Relaxed crystal structures

ScInTe3 (R3m), relaxed in r2SCAN:
{"group": "R3m", "cell": {"a": 4.312, "c": 32.237}, "sites": [["Sc", "3a", 0, 0, 0.3797], ["In", "3a", 0, 0, 0.8502], ["Te", "3a", 0, 0, 0.0008], ["Te", "3a", 0, 0, 0.7651], ["Te", "3a", 0, 0, 0.2251]]}
